Relaxed crystal structures

RbAs4O6I (P6/mmm), relaxed in r2SCAN+rVV10:
{"group": "P6/mmm", "cell": {"a": 5.289, "c": 9.192}, "sites": [["Rb", "1a", 0, 0, 0], ["As", "4h", "1/3", "2/3", 0.2884], ["O", "6i", 0.5, 0, 0.1826], ["I", "1b", 0, 0, 0.5]]}

NaAs4O6Cl (P6/mmm), relaxed in r2SCAN+rVV10:
{"group": "P6/mmm", "cell": {"a": 5.22, "c": 8.581}, "sites": [["Na", "1a", 0, 0, 0], ["As", "4h", "1/3", "2/3", 0.2893], ["O", "6i", 0.5, 0, 0.1749], ["Cl", "1b", 0, 0, 0.5]]}

KAs4O6Br (P6/mmm), relaxed in r2SCAN+rVV10:
{"group": "P6/mmm", "cell": {"a": 5.252, "c": 8.806}, "sites": [["K", "1a", 0, 0, 0], ["As", "4h", "1/3", "2/3", 0.2907], ["O", "6i", 0.5, 0, 0.1798], ["Br", "1b", 0, 0, 0.5]]}

LiAs4O6Cl (R-3m), relaxed in r2SCAN+rVV10:
{"group": "R-3m", "cell": {"a": 5.291, "c": 26.254}, "sites": [["Li", "3a", 0, 0, 0], ["As", "6c", 0, 0, 0.1016], ["As", "6c", "2/3", "1/3", -0.0327], ["O", "18h", 0.1562, 0.8438, 0.0588], ["Cl", "3b", "1/3", "2/3", "1/6"]]}

LiAs4O6Cl (R-3m), relaxed in r2SCAN+rVV10:
{"group": "R-3m", "cell": {"a": 5.212, "c": 26.541}, "sites": [["Li", "3a", 0, 0, 0], ["As", "6c", 0, 0, 0.1004], ["As", "6c", "2/3", "1/3", 0.0956], ["O", "18h", 0.8372, 0.1628, 0.0608], ["Cl", "3b", "1/3", "2/3", "1/6"]]}

FrAs4O6Cl (P6/mmm), relaxed in r2SCAN+rVV10:
{"group": "P6/mmm", "cell": {"a": 5.261, "c": 9.635}, "sites": [["Fr", "1a", 0, 0, 0], ["As", "4h", "1/3", "2/3", 0.3124], ["O", "6i", 0.5, 0, 0.2114], ["Cl", "1b", 0, 0, 0.5]]}

CsAs4O6Cl (R-3m), relaxed in r2SCAN+rVV10:
{"group": "R-3m", "cell": {"a": 5.251, "c": 32.788}, "sites": [["Cs", "3a", 0, 0, 0], ["As", "6c", 0, 0, 0.1116], ["As", "6c", "2/3", "1/3", 0.1108], ["O", "18h", 0.8338, 0.1662, 0.0814], ["Cl", "3b", "1/3", "2/3", "1/6"]]}

CsAs4O6Cl (R3m), relaxed in r2SCAN+rVV10:
{"group": "R3m", "cell": {"a": 5.258, "c": 30.486}, "sites": [["Cl", "3a", 0, 0, 0], ["Cs", "3a", 0, 0, 0.1414], ["As", "3a", "1/3", "2/3", 0.0506], ["As", "3a", "2/3", "1/3", 0.0506], ["As", "3a", "1/3", "2/3", -0.0686], ["As", "3a", "2/3", "1/3", -0.0694], ["O", "9b", 0.5, 0.5, 0.0829], ["O", "9b", 0.4995, 0.5005, -0.1006]]}
